Relaxed crystal structures

Cu3Ti4O12 (Immm), relaxed in r2SCAN+U:
{"group": "Immm", "cell": {"a": 7.219, "b": 7.388, "c": 7.389}, "sites": [["Cu", "2a", 0, 0, 0], ["Cu", "2b", 0, 0.5, 0.5], ["Cu", "2c", 0.5, 0.5, 0], ["Ti", "8k", 0.25, 0.25, 0.25], ["O", "8l", 0, 0.3177, 0.3101], ["O", "8m", 0.1844, 0, 0.3266], ["O", "8n", 0.1785, 0.1782, 0]]}
